Relaxed point defects in SbBiNb2O8 (P21)

Each is one defect in a periodic cell, named by the atoms that it adds and removes. Nearby atoms may have rearranged, and its site needn't be the most stable one. Unless it was free, the lattice is the bulk crystal's, which may come from another functional.

Nb in place of one O atom (Bi8Nb17O63Sb8, charge +6, atomic moments summing to 0.9 μB), loosely relaxed in r2SCAN:
96
Lattice="-0.1047 0 11.2673 -9.913 0 -5.5935 0 -11.8076 0" pbc="T T T"
O -9.117 -7.025 -3.925
Nb -9.922 -8.861 -3.603
O -8.575 -2.205 -3.356
Bi -7.377 -6.179 -3.045
Bi -7.337 -0.001 -2.927
Nb -4.955 -3.057 -2.178
O -5.724 -1.144 -1.951
O -8.66 -9.082 -1.944
O -6.206 -8.154 -1.949
O -4.076 -4.712 -1.752
O -8.903 -6.159 -1.241
O -6.52 -10.817 -1.017
O -1.652 -10.645 -0.881
O -3.384 -7.035 -0.866
O -8.754 -2.453 -0.659
Nb -2.596 -8.869 -0.567
Nb -9.573 -7.834 -0.64
O -6.191 -3.521 -0.643
O -3.843 -2.178 -0.539
Nb -7.036 -9.112 -0.28
Sb -5.088 -0.268 -0.219
Sb -0.241 -0.012 -0.036
Sb -4.712 -5.853 0.123
Nb -2.431 -2.925 0.524
O -8.787 -9.374 0.576
O -3.887 -9.404 0.614
Nb -7.422 -2.88 0.623
O -1.299 -8.209 0.698
O -6.239 -7.716 0.752
O -6.536 -1.086 0.886
O -1.596 -1.132 0.912
O -3.264 -4.701 0.959
O -8.451 -4.57 1.047
O -6.246 -10.125 1.567
O -9.133 -7.121 1.719
O -0.793 -10.656 1.868
O -4.115 -6.923 1.872
Nb -5.068 -8.622 2.243
O -1.188 -3.657 2.175
O -6.239 -3.638 2.172
O -3.646 -2.173 2.226
O -8.584 -2.079 2.274
Bi -2.512 -11.7 2.707
Bi -7.627 -5.9 2.743
Bi -7.358 -11.641 2.76
Bi -2.5 -5.691 2.825
O -3.71 -9.478 3.327
Nb -4.984 -2.841 3.35
Nb -0.101 -2.637 3.378
O -8.719 -9.513 3.541
Nb -9.835 -2.837 3.466
O -1.105 -8.114 3.563
O -6.189 -8.015 3.645
O -0.948 -1.021 3.737
O -9.12 -4.701 3.821
O -4.11 -4.626 3.82
O -5.769 -0.985 3.751
O -8.448 -7.067 4.642
O -1.832 -10.646 4.737
O -6.594 -10.508 4.678
O -3.328 -6.956 4.717
O -1.151 -3.668 4.947
Nb -2.745 -8.828 4.974
O -6.215 -3.457 4.985
O -3.755 -2.208 4.995
Nb -7.462 -8.736 5.137
O -8.845 -2.327 5.11
Sb -5.3 -11.731 5.599
Sb -9.723 -5.817 5.581
Sb -4.687 -5.749 5.567
Sb -0.388 -11.625 5.691
O -3.998 -9.311 6.211
O -1.258 -8.242 6.162
Sb -0.403 -5.048 6.187
Nb -7.45 -2.956 6.253
Nb -2.653 -2.789 6.321
O -8.701 -9.56 6.397
O -3.295 -4.695 6.535
O -6.671 -1.082 6.517
O -6.558 -7.873 6.568
O -8.291 -4.791 6.551
O -1.655 -1.082 6.567
O -5.938 -10.519 7.402
O -0.888 -10.582 7.456
O -4.278 -6.992 7.531
O -1.043 -3.679 7.593
O -6.25 -3.686 7.796
Nb -5.106 -8.792 7.931
O -3.63 -2.28 7.913
Nb -0.085 -8.791 7.978
Bi -2.447 -11.756 8.476
Bi -2.694 -5.98 8.563
O -3.768 -9.545 9.033
O -1.413 -8.08 9.08
O -0.851 -1.072 9.42
O -1.433 -3.508 10.437

Nb in place of one O atom (Bi8Nb17O63Sb8, charge +8, atomic moments summing to 0.8 μB), loosely relaxed in r2SCAN:
96
Lattice="-0.1047 0 11.2673 -9.913 0 -5.5935 0 -11.8076 0" pbc="T T T"
O -9.238 -6.939 -3.895
Bi -7.341 -6.254 -3.261
O -8.562 -2.252 -3.329
Bi -7.327 -0.053 -2.909
Nb -4.93 -3.067 -2.195
O -8.499 -8.654 -1.864
O -6.026 -8.242 -1.864
O -5.703 -1.148 -1.937
O -4.034 -4.707 -1.761
O -9.526 -5.966 -1.015
O -6.542 -10.845 -0.928
O -3.346 -7.035 -0.893
O -1.673 -10.675 -0.818
Nb -2.66 -8.907 -0.645
Nb -9.767 -7.813 -0.634
O -6.127 -3.518 -0.621
O -8.734 -2.521 -0.622
O -3.796 -2.159 -0.557
Nb -6.991 -9.108 -0.312
Sb -5.029 -0.295 -0.209
Sb -0.212 -0.032 -0.031
Sb -4.684 -5.849 0.08
O -4.009 -9.345 0.504
O -8.782 -9.194 0.529
Nb -2.406 -2.93 0.524
Nb -7.352 -2.872 0.635
O -1.338 -8.252 0.672
O -6.366 -7.693 0.798
O -3.253 -4.703 0.939
O -1.543 -1.152 0.946
O -6.464 -1.108 0.919
O -8.378 -4.587 1.051
O -6.27 -10.096 1.568
O -9.368 -6.95 1.624
O -4.135 -6.929 1.839
Nb -0.067 -8.833 1.901
O -0.722 -10.658 1.987
Nb -5.091 -8.599 2.223
O -6.238 -3.701 2.203
O -1.197 -3.68 2.218
O -3.646 -2.179 2.209
O -8.542 -2.083 2.279
Bi -2.475 -11.757 2.717
Bi -7.603 -5.87 2.723
Bi -7.342 -11.65 2.754
Bi -2.477 -5.681 2.796
O -3.725 -9.534 3.245
Nb -4.965 -2.846 3.352
Nb -0.068 -2.687 3.41
O -8.669 -9.417 3.485
Nb -9.783 -2.819 3.486
O -1.155 -8.219 3.568
O -6.124 -8.009 3.711
O -9.062 -4.678 3.81
O -4.074 -4.625 3.816
O -0.919 -1.066 3.793
O -5.769 -0.995 3.758
O -8.448 -7.062 4.643
O -6.645 -10.529 4.693
O -3.31 -6.985 4.695
O -1.902 -10.698 4.784
Nb -2.852 -8.895 4.903
O -1.162 -3.716 5.012
O -6.175 -3.454 4.996
O -3.728 -2.198 4.979
Nb -7.465 -8.726 5.092
O -8.823 -2.321 5.144
Sb -9.743 -5.797 5.534
Sb -4.656 -5.76 5.542
Sb -5.314 -11.739 5.595
Sb -0.406 -11.654 5.678
O -4.154 -9.328 6.101
O -1.356 -8.31 6.148
Sb -0.313 -5.009 6.26
Nb -7.41 -2.969 6.259
Nb -2.642 -2.804 6.307
O -8.714 -9.494 6.39
O -8.231 -4.839 6.481
O -3.28 -4.709 6.536
O -6.663 -1.099 6.546
O -6.621 -7.82 6.63
O -1.614 -1.111 6.597
O -5.97 -10.517 7.431
O -0.856 -10.581 7.484
O -4.266 -7.014 7.504
O -1.031 -3.673 7.645
O -6.24 -3.727 7.802
Nb -5.081 -8.817 7.899
O -3.62 -2.284 7.904
Nb -0.119 -8.794 7.956
Bi -2.427 -11.798 8.492
Bi -2.674 -5.977 8.527
O -3.668 -9.589 8.927
O -1.389 -8.09 9.089
O -0.798 -1.056 9.445
O -1.381 -3.507 10.462

Nb in place of one O atom (Bi8Nb17O63Sb8, charge -2, atomic moments summing to 0.8 μB), loosely relaxed in r2SCAN:
96
Lattice="-0.1047 0 11.2673 -9.913 0 -5.5935 0 -11.8076 0" pbc="T T T"
O -8.417 -9.327 -4.74
O -8.444 -4.638 -4.736
O -9.599 -6.855 -3.828
O -8.509 -2.136 -3.252
Bi -7.406 -11.795 -2.991
Bi -6.541 -6.057 -2.435
O -6.041 -8.296 -2.227
Nb -9.855 -3.012 -2.16
Nb -4.873 -2.893 -2.164
O -8.741 -8.971 -2.076
O -9.193 -4.728 -1.912
O -5.893 -1.049 -1.885
Nb -9.056 -6.77 -1.83
O -4.021 -4.548 -1.758
O -1.708 -10.71 -0.956
O -6.834 -10.631 -1.003
O -3.401 -7.037 -0.826
Nb -2.574 -8.878 -0.672
O -6.407 -3.507 -0.728
O -1.346 -3.504 -0.712
Nb -7.444 -8.713 -0.503
O -9 -2.276 -0.389
O -3.966 -2.171 -0.423
Sb -5.399 -11.777 -0.165
Sb -0.295 -0.058 -0.122
Sb -4.752 -6.001 0.23
O -1.056 -8.374 0.312
O -6.02 -7.897 0.569
Nb -7.539 -3.01 0.629
Nb -2.537 -2.975 0.6
O -3.707 -9.418 0.701
O -8.571 -9.34 0.871
O -6.715 -1.077 0.863
O -1.684 -1.09 0.864
O -3.262 -4.76 1.016
O -8.381 -4.73 1.114
O -0.826 -10.643 1.841
O -5.894 -10.545 1.772
Nb -0.104 -8.826 2.022
O -4.083 -7.011 1.968
O -1.254 -3.483 2.135
Nb -5.038 -8.84 2.233
O -9.071 -7.048 2.168
O -6.225 -3.547 2.153
O -3.644 -2.212 2.364
O -8.598 -2.136 2.369
Bi -7.432 -11.797 2.718
Bi -2.412 -0.01 2.722
Bi -7.496 -5.813 2.99
Bi -2.577 -5.824 2.988
O -1.436 -8.079 3.329
O -6.405 -8.083 3.356
O -3.815 -9.445 3.524
Nb -4.985 -2.953 3.477
Nb -9.921 -2.88 3.505
O -8.836 -9.487 3.712
O -5.876 -1.075 3.743
O -9.152 -4.671 3.83
O -0.877 -1.089 3.75
O -4.23 -4.716 3.865
O -1.588 -10.6 4.625
O -6.654 -10.603 4.691
O -3.308 -6.983 4.846
O -8.244 -6.935 4.917
O -1.472 -3.56 4.897
O -6.451 -3.539 4.918
Nb -2.428 -8.845 5.019
Nb -7.439 -8.812 5.074
O -4.024 -2.273 5.198
O -8.969 -2.187 5.198
Sb -5.304 -0.06 5.517
Sb -0.29 -0.114 5.467
Sb -9.794 -5.858 5.638
Sb -4.734 -5.998 5.866
O -5.93 -8.181 6.095
O -1.088 -8.129 6.192
Nb -2.562 -2.937 6.242
O -3.555 -9.594 6.322
Sb -0.118 -6.028 6.262
Nb -7.576 -3.011 6.307
O -1.728 -1.082 6.428
O -6.719 -1.079 6.462
O -3.41 -4.71 6.694
O -5.812 -10.666 7.384
O -0.841 -10.647 7.464
O -4.007 -7.086 7.498
Nb -4.948 -8.956 7.728
O -6.238 -3.512 7.792
O -1.315 -3.446 7.823
Nb -0.075 -8.932 7.919
O -3.708 -2.098 7.949
Bi -2.494 -11.755 8.351
Bi -2.532 -5.825 8.545
O -1.494 -8.092 8.91
O -3.726 -9.66 9.036
O -0.919 -1.061 9.395

Nb in place of one Bi atom (Bi7Nb17O64Sb8, charge +2), loosely relaxed in r2SCAN:
96
Lattice="-0.1047 0 11.2673 -9.913 0 -5.5935 0 -11.8076 0" pbc="T T T"
O -8.332 -4.642 -4.552
O -9.03 -7.018 -3.754
Nb -9.906 -8.908 -3.455
O -6.283 -3.47 -3.385
O -8.508 -1.551 -3.004
Nb -7.234 -11.73 -2.787
Bi -7.556 -5.806 -2.705
O -8.52 -10.08 -2.412
O -6.396 -8.139 -2.354
Nb -4.915 -2.935 -2.148
Nb -9.871 -2.792 -2.115
O -5.91 -1.05 -1.881
O -4.148 -4.71 -1.783
O -9.069 -4.58 -1.757
O -6.687 -10.766 -0.982
O -8.387 -7.068 -0.936
O -3.257 -6.963 -0.843
O -1.431 -3.539 -0.752
Nb -7.477 -8.882 -0.654
O -6.334 -3.528 -0.659
Nb -2.464 -8.841 -0.601
O -3.97 -2.224 -0.453
O -8.933 -2.244 -0.328
Sb -0.28 -0.017 -0.1
Sb -5.247 -0.014 -0.007
Sb -9.681 -5.939 0.121
Sb -4.658 -5.88 0.082
O -6.126 -8.289 0.445
O -8.747 -9.434 0.573
O -1.067 -8.233 0.559
Nb -2.497 -2.893 0.591
O -3.643 -9.438 0.686
Nb -7.485 -2.949 0.662
O -1.737 -1.038 0.821
O -6.604 -1.12 0.929
O -8.304 -4.757 1.001
O -3.333 -4.695 1.025
O -0.882 -10.615 1.742
O -5.787 -10.639 1.775
O -4.149 -6.997 1.844
O -9.121 -6.99 1.857
O -1.08 -3.374 2.088
Nb -5.018 -8.834 2.199
O -6.228 -3.59 2.229
O -8.569 -2.197 2.438
O -3.635 -2.201 2.357
Bi -7.405 -11.763 2.75
Bi -2.446 -11.715 2.745
Bi -2.64 -5.875 2.919
Bi -7.589 -5.828 2.93
O -6.356 -8.07 3.277
O -8.706 -9.451 3.415
O -1.191 -8.233 3.401
O -3.762 -9.45 3.458
Nb -9.955 -2.91 3.494
Nb -4.955 -2.92 3.465
O -5.88 -1.097 3.838
O -0.96 -1.058 3.828
O -9.18 -4.688 3.929
O -4.192 -4.712 3.889
O -6.628 -10.615 4.64
O -1.713 -10.624 4.683
O -3.393 -7.024 4.746
O -8.309 -6.958 4.809
O -1.398 -3.456 4.846
Nb -7.479 -8.817 5
O -6.446 -3.493 4.984
Nb -2.543 -8.865 5.088
O -4.007 -2.286 5.219
O -9.041 -2.246 5.309
Sb -5.351 -0.045 5.561
Sb -0.336 -0.002 5.557
Sb -4.732 -5.913 5.748
Sb -9.709 -5.909 5.777
O -6.051 -8.184 6.092
O -1.212 -8.087 6.17
Nb -2.529 -2.929 6.224
O -8.666 -9.428 6.255
Nb -7.541 -2.882 6.284
O -3.723 -9.522 6.367
O -1.739 -1.083 6.516
O -3.327 -4.754 6.606
O -6.821 -0.96 6.616
O -0.91 -10.585 7.408
O -6.068 -10.601 7.531
O -4.188 -6.988 7.535
Nb -5.094 -8.779 7.829
Nb -0.11 -8.817 7.811
O -1.255 -3.538 7.771
O -3.72 -2.222 7.978
Bi -2.475 -11.744 8.365
Bi -2.613 -5.849 8.552
O -1.414 -8.081 8.971
O -3.88 -9.449 9.113
O -0.929 -1.075 9.397
O -1.73 -10.605 10.259

Nb in place of one Bi atom (Bi7Nb17O64Sb8, charge +3, atomic moments summing to 0.8 μB), loosely relaxed in r2SCAN:
96
Lattice="-0.1047 0 11.2673 -9.913 0 -5.5935 0 -11.8076 0" pbc="T T T"
O -8.342 -4.641 -4.533
O -9.015 -7.03 -3.756
Nb -9.903 -8.889 -3.479
O -6.273 -3.493 -3.391
O -8.485 -1.579 -3.004
Nb -7.22 -11.721 -2.802
Bi -7.541 -5.803 -2.718
O -8.508 -10.116 -2.454
O -6.4 -8.174 -2.342
Nb -4.925 -2.918 -2.16
Nb -9.847 -2.774 -2.106
O -5.894 -1.042 -1.886
O -4.147 -4.696 -1.787
O -8.995 -4.513 -1.688
O -6.662 -10.756 -1.001
O -8.39 -7.068 -0.949
O -3.244 -6.964 -0.858
Nb -7.488 -8.886 -0.676
O -1.427 -3.583 -0.706
O -6.398 -3.461 -0.669
Nb -2.471 -8.846 -0.609
O -3.969 -2.24 -0.454
O -8.97 -1.978 -0.257
Sb -0.292 -0.009 -0.069
Sb -5.239 -0.003 -0.003
Sb -9.67 -5.923 0.103
Sb -4.646 -5.884 0.076
O -8.801 -9.614 0.455
O -6.194 -8.308 0.485
O -1.081 -8.232 0.563
Nb -2.509 -2.882 0.596
O -3.659 -9.438 0.666
Nb -7.503 -2.905 0.687
O -1.751 -1.041 0.84
O -6.599 -1.098 0.947
O -8.36 -4.705 1.02
O -3.34 -4.695 1.039
O -0.887 -10.621 1.727
O -5.782 -10.632 1.785
O -9.061 -7.037 1.803
O -4.139 -7.007 1.822
O -1.066 -3.34 2.132
Nb -9.979 -8.828 2.177
Nb -5.015 -8.833 2.207
O -6.266 -3.542 2.209
O -3.645 -2.215 2.364
O -8.612 -2.189 2.459
Bi -2.448 -11.694 2.745
Bi -7.399 -11.737 2.783
Bi -2.664 -5.855 2.914
Bi -7.59 -5.81 2.928
O -8.63 -9.46 3.345
O -6.315 -8.037 3.3
O -3.737 -9.468 3.444
O -1.18 -8.266 3.403
Nb -9.981 -2.909 3.517
Nb -4.972 -2.901 3.473
O -0.926 -1.008 3.842
O -9.195 -4.706 3.938
O -4.243 -4.73 3.873
O -5.868 -1.091 3.858
O -6.593 -10.595 4.641
O -1.703 -10.633 4.705
O -3.404 -7.026 4.749
O -8.31 -6.957 4.788
O -1.339 -3.434 4.892
Nb -7.481 -8.805 4.992
O -6.461 -3.493 4.987
Nb -2.552 -8.847 5.077
O -3.982 -2.326 5.204
O -9.055 -2.269 5.32
Sb -5.344 -0.019 5.59
Sb -0.39 -0.033 5.582
Sb -4.759 -5.915 5.733
Sb -9.708 -5.889 5.756
O -6.074 -8.181 6.108
O -8.696 -9.447 6.204
O -1.2 -8.133 6.166
Nb -2.531 -2.961 6.238
Nb -7.548 -2.873 6.292
O -3.729 -9.522 6.352
O -1.729 -1.11 6.535
O -3.339 -4.772 6.59
O -6.827 -0.954 6.613
O -0.806 -10.701 7.385
O -6.047 -10.61 7.509
O -4.208 -6.986 7.535
Nb -5.082 -8.774 7.825
O -1.303 -3.576 7.817
O -3.728 -2.202 7.969
Bi -2.462 -11.755 8.377
Bi -2.622 -5.824 8.535
O -1.363 -8.162 8.945
O -3.868 -9.455 9.103
O -0.975 -1.11 9.435
O -1.727 -10.612 10.259

Nb in place of one Bi atom (Bi7Nb17O64Sb8, charge +1, atomic moments summing to 0.9 μB), loosely relaxed in r2SCAN:
96
Lattice="-0.1047 0 11.2673 -9.913 0 -5.5935 0 -11.8076 0" pbc="T T T"
O -8.337 -4.638 -4.539
O -9.019 -7.009 -3.757
Nb -9.894 -8.887 -3.436
O -6.265 -3.488 -3.385
O -8.52 -1.675 -3.043
Nb -7.256 -11.731 -2.805
Bi -7.538 -5.805 -2.7
O -8.552 -9.976 -2.391
O -6.371 -8.121 -2.344
Nb -4.921 -2.9 -2.144
Nb -9.857 -2.807 -2.134
O -5.895 -1.093 -1.856
O -4.151 -4.706 -1.772
O -9.079 -4.631 -1.735
O -6.701 -10.784 -1.003
O -8.379 -7.07 -0.936
O -3.257 -6.961 -0.843
Nb -7.483 -8.889 -0.671
O -1.435 -3.547 -0.746
Nb -2.458 -8.836 -0.601
O -6.329 -3.558 -0.64
O -3.966 -2.227 -0.437
O -8.921 -2.256 -0.343
Sb -0.279 -0.002 -0.08
Sb -5.249 -0.041 -0.045
Sb -9.679 -5.919 0.092
Sb -4.671 -5.877 0.06
O -6.116 -8.312 0.43
O -1.056 -8.224 0.541
O -8.737 -9.436 0.572
Nb -2.491 -2.903 0.606
O -3.633 -9.433 0.691
Nb -7.478 -2.95 0.664
O -1.724 -1.05 0.832
O -6.6 -1.123 0.931
O -8.316 -4.753 1.004
O -3.357 -4.694 1.02
O -0.867 -10.619 1.734
O -5.791 -10.64 1.77
O -9.115 -6.994 1.848
O -4.167 -6.993 1.837
O -1.112 -3.425 2.1
Nb -5.025 -8.838 2.185
O -6.248 -3.584 2.249
O -8.585 -2.189 2.431
O -3.648 -2.2 2.36
Bi -2.432 -11.713 2.741
Bi -7.392 -11.754 2.76
Bi -2.666 -5.866 2.917
Bi -7.597 -5.826 2.925
O -6.362 -8.067 3.269
O -8.699 -9.457 3.413
O -3.767 -9.454 3.448
O -1.218 -8.206 3.389
Nb -9.957 -2.904 3.499
Nb -4.963 -2.907 3.481
O -0.946 -1.063 3.82
O -9.18 -4.685 3.931
O -4.212 -4.706 3.888
O -5.875 -1.082 3.854
O -6.613 -10.597 4.64
O -1.703 -10.623 4.676
O -3.403 -7.02 4.746
O -8.323 -6.955 4.807
O -1.393 -3.469 4.865
Nb -7.48 -8.804 5.004
O -6.447 -3.459 5.014
Nb -2.544 -8.857 5.07
O -3.993 -2.29 5.215
O -9.044 -2.255 5.309
Sb -0.329 -0.006 5.549
Sb -5.35 -0.008 5.593
Sb -9.716 -5.906 5.789
Sb -4.741 -5.925 5.767
O -6.055 -8.151 6.081
O -1.217 -8.109 6.169
Nb -2.523 -2.935 6.229
O -3.728 -9.519 6.341
O -8.663 -9.43 6.256
Nb -7.555 -2.867 6.317
O -1.728 -1.083 6.515
O -3.335 -4.751 6.609
O -6.827 -0.938 6.625
O -0.896 -10.591 7.411
O -6.032 -10.569 7.493
O -4.186 -6.991 7.521
Nb -5.102 -8.815 7.824
Nb -0.103 -8.813 7.807
O -1.256 -3.549 7.78
O -3.704 -2.221 7.98
Bi -2.467 -11.743 8.366
Bi -2.628 -5.839 8.544
O -1.397 -8.08 8.973
O -3.852 -9.441 9.108
O -0.936 -1.08 9.406
O -1.726 -10.609 10.264

Nb in place of one Sb atom (Bi8Nb17O64Sb7, charge +2), loosely relaxed in r2SCAN:
96
Lattice="-0.1047 0 11.2673 -9.913 0 -5.5935 0 -11.8076 0" pbc="T T T"
O -8.282 -4.703 -4.591
O -9.106 -6.993 -3.769
O -6.117 -3.48 -3.394
O -8.554 -2.186 -3.235
Bi -7.353 -11.725 -2.85
Bi -7.574 -5.855 -2.701
O -6.34 -8.053 -2.321
O -8.658 -9.489 -2.124
Nb -9.918 -2.886 -2.144
Nb -4.918 -2.836 -2.147
O -5.706 -0.931 -1.82
O -9.172 -4.705 -1.745
O -4.055 -4.574 -1.667
O -6.472 -10.603 -0.928
O -3.377 -7.043 -0.906
O -8.268 -6.968 -0.789
Nb -2.541 -8.952 -0.674
O -1.512 -3.383 -0.747
Nb -7.443 -8.802 -0.594
O -6.194 -3.41 -0.588
O -8.831 -2.262 -0.444
O -3.942 -1.635 -0.296
Nb -5.194 -11.778 -0.01
Sb -0.211 -11.799 -0.048
Sb -9.702 -5.88 0.114
Sb -4.679 -5.896 0.079
O -3.803 -10.309 0.255
O -5.912 -8.259 0.434
O -8.565 -9.377 0.739
O -1.426 -8.32 0.671
Nb -7.465 -2.908 0.676
Nb -2.54 -2.822 0.655
O -6.511 -1.072 0.941
O -1.601 -1.048 0.909
O -8.322 -4.702 0.991
O -3.409 -4.637 1.011
O -5.729 -10.686 1.785
O -0.762 -10.623 1.837
O -4.058 -7.061 1.788
O -9.197 -6.943 1.917
O -1.263 -3.453 2.107
Nb -5.063 -8.802 2.191
Nb -0.062 -8.814 2.242
O -6.287 -3.571 2.271
O -3.678 -2.157 2.395
O -8.616 -2.146 2.355
Bi -7.394 -11.716 2.784
Bi -2.406 -11.708 2.76
Bi -7.633 -5.77 2.927
Bi -2.627 -5.819 2.907
O -3.642 -9.448 3.29
O -6.319 -8.104 3.317
O -1.295 -8.019 3.405
O -8.718 -9.44 3.456
Nb -9.976 -2.858 3.46
Nb -5.001 -2.888 3.51
O -0.865 -1.074 3.813
O -9.201 -4.654 3.936
O -4.213 -4.691 3.88
O -5.912 -1.078 3.856
O -6.669 -10.585 4.666
O -1.676 -10.599 4.669
O -3.393 -6.97 4.741
O -8.374 -6.961 4.777
O -1.421 -3.521 4.926
Nb -2.546 -8.808 5.017
O -6.398 -3.538 5.011
Nb -7.564 -8.809 5.062
O -8.984 -2.277 5.226
O -3.994 -2.267 5.231
Sb -5.344 -11.775 5.606
Sb -0.32 -11.781 5.56
Sb -9.725 -5.851 5.742
Sb -4.765 -5.868 5.721
O -6.154 -8.101 6.106
O -3.794 -9.414 6.227
O -1.194 -8.167 6.179
O -8.76 -9.382 6.33
Nb -7.56 -2.891 6.281
Nb -2.551 -2.915 6.254
O -1.693 -1.074 6.516
O -6.742 -1.049 6.555
O -3.406 -4.698 6.657
O -0.847 -10.587 7.393
O -5.961 -10.548 7.386
O -4.222 -6.949 7.492
Nb -5.131 -8.771 7.785
Nb -0.119 -8.796 7.834
O -1.27 -3.58 7.796
O -3.619 -2.145 8.059
Bi -2.432 -11.757 8.368
Bi -2.688 -5.821 8.55
O -3.835 -9.484 8.964
O -1.449 -8.191 9.074
O -0.867 -1.042 9.411
O -1.587 -10.586 10.243

Nb in place of one Sb atom (Bi8Nb17O64Sb7, charge +1, atomic moments summing to 0.9 μB), loosely relaxed in r2SCAN:
96
Lattice="-0.1047 0 11.2673 -9.913 0 -5.5935 0 -11.8076 0" pbc="T T T"
O -8.267 -4.704 -4.592
O -9.09 -6.99 -3.768
O -6.12 -3.464 -3.38
O -8.559 -2.186 -3.238
Bi -7.351 -11.711 -2.84
Bi -7.565 -5.855 -2.69
O -6.333 -8.041 -2.329
O -8.662 -9.486 -2.143
Nb -9.927 -2.888 -2.149
Nb -4.916 -2.827 -2.126
O -5.72 -0.931 -1.81
O -9.17 -4.704 -1.746
O -4.063 -4.576 -1.658
O -6.485 -10.571 -0.956
O -3.389 -7.025 -0.905
O -8.275 -6.966 -0.803
O -1.486 -3.425 -0.741
Nb -2.569 -8.94 -0.631
Nb -7.455 -8.824 -0.602
O -6.21 -3.439 -0.59
O -8.839 -2.266 -0.442
O -3.926 -1.708 -0.31
Sb -0.227 -11.788 -0.051
Nb -5.193 -11.757 -0.006
Sb -9.699 -5.875 0.112
Sb -4.694 -5.887 0.085
O -3.79 -10.178 0.314
O -5.949 -8.233 0.448
Nb -2.554 -2.822 0.627
O -8.583 -9.382 0.732
O -1.373 -8.282 0.65
Nb -7.46 -2.887 0.674
O -1.6 -1.053 0.914
O -8.324 -4.704 1
O -3.402 -4.659 1.019
O -6.518 -1.106 0.962
O -5.732 -10.702 1.784
O -0.775 -10.617 1.826
O -4.052 -7.066 1.781
O -9.194 -6.945 1.909
O -1.273 -3.467 2.129
Nb -5.052 -8.813 2.165
Nb -0.066 -8.801 2.22
O -6.293 -3.601 2.286
O -3.686 -2.166 2.386
O -8.617 -2.149 2.368
Bi -7.397 -11.738 2.769
Bi -2.405 -11.709 2.759
Bi -7.623 -5.77 2.907
Bi -2.622 -5.801 2.888
O -3.64 -9.454 3.287
O -6.307 -8.132 3.307
O -1.292 -8.028 3.402
O -8.73 -9.437 3.458
Nb -9.979 -2.865 3.472
Nb -5.005 -2.891 3.506
O -0.869 -1.071 3.814
O -9.184 -4.661 3.932
O -4.205 -4.693 3.878
O -5.915 -1.084 3.857
O -6.671 -10.592 4.663
O -1.679 -10.602 4.67
O -3.394 -6.972 4.737
O -8.36 -6.965 4.775
O -1.418 -3.522 4.935
Nb -2.551 -8.805 5.01
O -6.38 -3.537 5.029
Nb -7.557 -8.813 5.053
O -8.97 -2.281 5.225
O -3.985 -2.267 5.222
Sb -5.347 -11.772 5.605
Sb -0.327 -11.78 5.569
Sb -4.755 -5.865 5.719
Sb -9.704 -5.848 5.735
O -6.149 -8.108 6.104
O -3.796 -9.419 6.222
O -1.202 -8.169 6.172
O -8.745 -9.392 6.326
Nb -7.553 -2.887 6.292
Nb -2.55 -2.914 6.26
O -1.698 -1.073 6.519
O -6.741 -1.043 6.556
O -3.401 -4.699 6.654
O -5.95 -10.55 7.387
O -0.862 -10.587 7.396
O -4.212 -6.952 7.491
Nb -5.124 -8.77 7.789
Nb -0.136 -8.787 7.843
O -1.259 -3.579 7.793
O -3.621 -2.158 8.059
Bi -2.444 -11.744 8.386
Bi -2.685 -5.837 8.57
O -3.82 -9.476 8.965
O -1.453 -8.152 9.05
O -0.881 -1.053 9.415
O -1.609 -10.592 10.238

Bi in place of one O atom (Bi9Nb16O63Sb8, charge +1), loosely relaxed in r2SCAN:
96
Lattice="-0.1047 0 11.2673 -9.913 0 -5.5935 0 -11.8076 0" pbc="T T T"
O -8.22 -4.762 -4.594
O -9.004 -7.013 -3.67
Nb -9.902 -8.83 -3.351
O -8.572 -2.133 -3.266
Bi -7.566 -5.723 -2.635
Nb -4.987 -2.865 -2.223
Bi -8.05 -0.121 -2.18
O -6.232 -7.929 -2.11
O -3.708 -9.582 -1.986
O -8.701 -9.474 -2.015
O -5.821 -0.898 -1.97
O -9.253 -4.696 -1.767
O -4.214 -4.624 -1.793
O -6.601 -10.546 -0.851
O -3.39 -7.014 -0.9
O -6.51 -3.449 -0.877
O -8.341 -6.981 -0.758
Nb -2.42 -8.822 -0.508
Nb -7.458 -8.779 -0.44
O -9.01 -2.276 -0.441
O -4.05 -2.231 -0.437
Sb -5.245 -11.804 -0.065
Sb -0.199 -0.055 -0.093
Sb -9.737 -5.984 0.246
Sb -4.724 -5.965 0.185
O -1.018 -8.118 0.528
Nb -2.557 -2.937 0.519
O -6.026 -8.098 0.606
Nb -7.568 -2.952 0.563
O -6.742 -1.046 0.734
O -3.534 -9.419 0.842
O -1.682 -1.085 0.787
O -8.532 -9.494 0.877
O -8.331 -4.733 1.014
O -3.319 -4.743 0.971
O -0.695 -10.653 1.824
O -5.759 -10.609 1.833
O -4.109 -6.983 1.914
O -6.102 -3.662 1.932
O -9.111 -6.987 1.975
O -1.208 -3.549 2.013
Nb -5.004 -8.834 2.293
O -3.574 -2.225 2.329
O -8.572 -2.239 2.365
Bi -7.48 -11.691 2.634
Bi -2.39 -11.741 2.679
Bi -2.506 -5.892 2.893
Bi -7.572 -5.823 3.02
O -1.366 -8.081 3.294
Nb -4.994 -3.024 3.283
O -6.32 -8.072 3.431
Nb -0.069 -2.941 3.369
O -5.921 -1.211 3.433
Nb -9.944 -2.924 3.467
O -8.796 -9.441 3.58
O -3.79 -9.386 3.62
O -0.894 -1.05 3.748
O -9.259 -4.745 3.855
O -4.14 -4.732 3.857
O -6.666 -10.701 4.549
O -1.673 -10.571 4.647
O -6.521 -3.725 4.694
O -3.229 -6.92 4.822
O -1.553 -3.441 4.811
O -8.22 -6.999 4.887
Nb -7.41 -8.91 5.104
Nb -2.49 -8.801 5.141
O -4.122 -2.232 5.125
Sb -5.076 -0.252 5.051
O -9.106 -2.377 5.244
Sb -0.445 -11.76 5.646
Sb -4.685 -5.823 5.644
Sb -9.662 -5.974 5.831
O -6.584 -1.283 5.947
O -0.953 -8.127 6.082
Nb -7.468 -2.932 6.117
Nb -2.604 -2.857 6.2
O -8.646 -9.425 6.377
O -6.035 -8.546 6.39
O -1.929 -0.97 6.457
O -3.507 -9.293 6.573
O -3.437 -4.612 6.626
O -0.936 -10.566 7.432
O -4.115 -6.788 7.48
Bi -5.975 -10.956 7.551
O -6.264 -3.501 7.685
O -1.309 -3.463 7.698
Nb -0.114 -8.791 7.913
O -3.731 -2.133 7.978
Nb -4.854 -8.451 8.166
Bi -2.487 -11.702 8.471
Bi -2.624 -5.588 8.618
O -1.47 -8.052 8.976
O -0.867 -1.05 9.363
O -1.648 -10.589 10.34
O -1.651 -3.565 10.37
